Relaxed structures from a DFT study of Cu on Zn's site next to a vacancy of O in ZnO (P63mc)

They can include metastable forms, forms that only their symmetry keeps from distorting, and reference structures, such as a clean host or a free molecule. Many lattices were held, and may come from another functional. Learned potentials proposed many of the starting structures, and made any amorphous part.

A supercell with the defect (1 Cu, 69 O and 69 Zn atoms, charge +2, net moment 1 μB), relaxed in HSE06:
139
Lattice="0 11.2078 -5.2115 8.0885 -8.4059 -5.2115 -8.0885 -8.4059 -5.2115" pbc="T T T"
O 0.005 -9.327 -13.663
O -0.007 -3.728 -13.667
Zn -0.033 -1.847 -13.077
Zn 0.005 -7.453 -13.038
Zn -1.64 -4.681 -12.991
Zn 1.637 -4.669 -12.993
Zn -3.247 -1.879 -13.034
Zn 3.243 -1.887 -12.986
O 1.626 -10.242 -11.071
O 0.009 -7.453 -11.064
O -3.222 -7.442 -11.061
O 3.228 -7.438 -11.069
O -3.22 -1.867 -11.071
O -0.015 -1.859 -11.111
O -4.825 0.931 -11.07
O -1.609 0.927 -11.06
O 4.822 0.919 -11.067
O -1.573 -10.215 -11.026
O -1.608 -4.663 -11.039
O 1.61 -4.654 -11.039
O 3.223 -1.873 -11.03
O 1.601 0.925 -11.025
Cu -2.037 -11.893 -10.396
Zn 0.039 -9.285 -10.39
Zn -1.602 -6.528 -10.411
Zn 1.613 -6.519 -10.413
Zn -3.22 -3.727 -10.418
Zn -0.003 -3.711 -10.422
Zn 3.222 -3.737 -10.395
Zn -4.828 -0.929 -10.434
Zn -1.613 -0.933 -10.419
Zn 1.594 -0.946 -10.419
Zn 4.832 -0.933 -10.408
Zn -6.43 1.818 -10.441
Zn 6.433 1.801 -10.44
Zn -3.218 1.871 -10.429
Zn -0.009 1.868 -10.387
Zn 3.218 1.857 -10.413
Zn -0.007 -15.377 -10.296
Zn 1.986 -11.914 -10.288
O -1.643 -12.121 -8.563
O -3.227 -9.332 -8.45
O 3.22 -9.347 -8.459
O 0.002 -3.728 -8.45
O -4.845 -0.921 -8.455
O -6.475 1.893 -8.469
O -3.235 1.875 -8.453
O 6.477 1.882 -8.468
O 1.61 -12.135 -8.445
O 0.007 -9.333 -8.432
O -4.849 -6.537 -8.448
O -1.612 -6.539 -8.44
O 1.614 -6.542 -8.441
O 4.846 -6.547 -8.445
O -6.456 -3.719 -8.444
O -3.231 -3.73 -8.442
O 3.238 -3.743 -8.418
O 6.447 -3.719 -8.419
O -1.614 -0.936 -8.448
O 1.618 -0.943 -8.445
O 4.86 -0.93 -8.429
O -0.002 1.876 -8.403
O 3.238 1.867 -8.441
O -4.862 4.676 -8.442
O -1.614 4.671 -8.409
O 1.608 4.666 -8.409
O 4.857 4.663 -8.435
Zn -4.842 -10.277 -7.836
Zn -1.612 -10.251 -7.812
Zn 4.838 -10.284 -7.834
Zn 1.609 -10.243 -7.767
Zn -3.225 -7.464 -7.808
Zn -0.001 -7.461 -7.79
Zn 3.22 -7.478 -7.81
Zn -4.834 -4.676 -7.843
Zn -1.608 -4.671 -7.826
Zn 1.604 -4.676 -7.817
Zn 4.833 -4.698 -7.82
Zn -3.232 -1.862 -7.823
Zn -0.001 -1.869 -7.81
Zn 3.235 -1.867 -7.817
Zn -6.462 -1.836 -7.846
Zn 6.486 -1.832 -7.823
Zn -1.63 0.928 -7.824
Zn 1.625 0.923 -7.827
Zn 4.859 0.946 -7.823
Zn -4.855 0.951 -7.836
Zn -3.241 3.733 -7.82
Zn -0.005 3.738 -7.768
Zn 3.233 3.728 -7.816
Zn 1.611 6.547 -7.825
Zn -1.626 6.55 -7.823
O -6.455 -7.472 -5.86
O 6.45 -7.495 -5.863
O -4.851 -4.682 -5.855
O -3.232 -7.466 -5.831
O -0.004 -7.484 -5.817
O 3.22 -7.487 -5.834
O -1.605 -4.69 -5.844
O 1.6 -4.696 -5.837
O 4.834 -4.734 -5.811
O -3.251 -1.88 -5.84
O 0.005 -1.875 -5.834
O 3.268 -1.886 -5.833
O -1.637 0.917 -5.839
O 1.639 0.916 -5.841
O -3.253 3.742 -5.835
O 3.252 3.742 -5.836
O -1.626 6.566 -5.837
O 1.624 6.567 -5.842
O 0.004 9.361 -5.848
O -0.005 3.739 -5.731
Zn 0.002 1.798 -5.275
Zn -1.675 4.712 -5.254
Zn 1.67 4.711 -5.266
Zn 1.605 -6.556 -5.184
Zn 4.83 -6.596 -5.184
Zn -4.836 -6.548 -5.196
Zn -1.61 -6.548 -5.185
Zn 3.173 -3.751 -5.211
Zn -3.179 -3.746 -5.224
Zn -0.003 -3.743 -5.211
Zn -1.619 -0.955 -5.219
Zn 1.631 -0.955 -5.22
Zn -4.816 -0.864 -5.221
Zn 4.833 -0.866 -5.206
Zn -3.238 1.877 -5.217
Zn 3.242 1.876 -5.218
Zn 0.001 7.489 -5.224
O -3.261 -3.747 -3.249
O -0.007 -3.736 -3.233
O 3.238 -3.741 -3.243
O -1.628 -0.95 -3.24
O 1.623 -0.941 -3.24
O -0.003 1.843 -3.238
Zn -0.002 3.734 -3.135
Zn 0.001 -1.869 -2.621
Zn -1.638 0.91 -2.639
Zn 1.639 0.919 -2.638
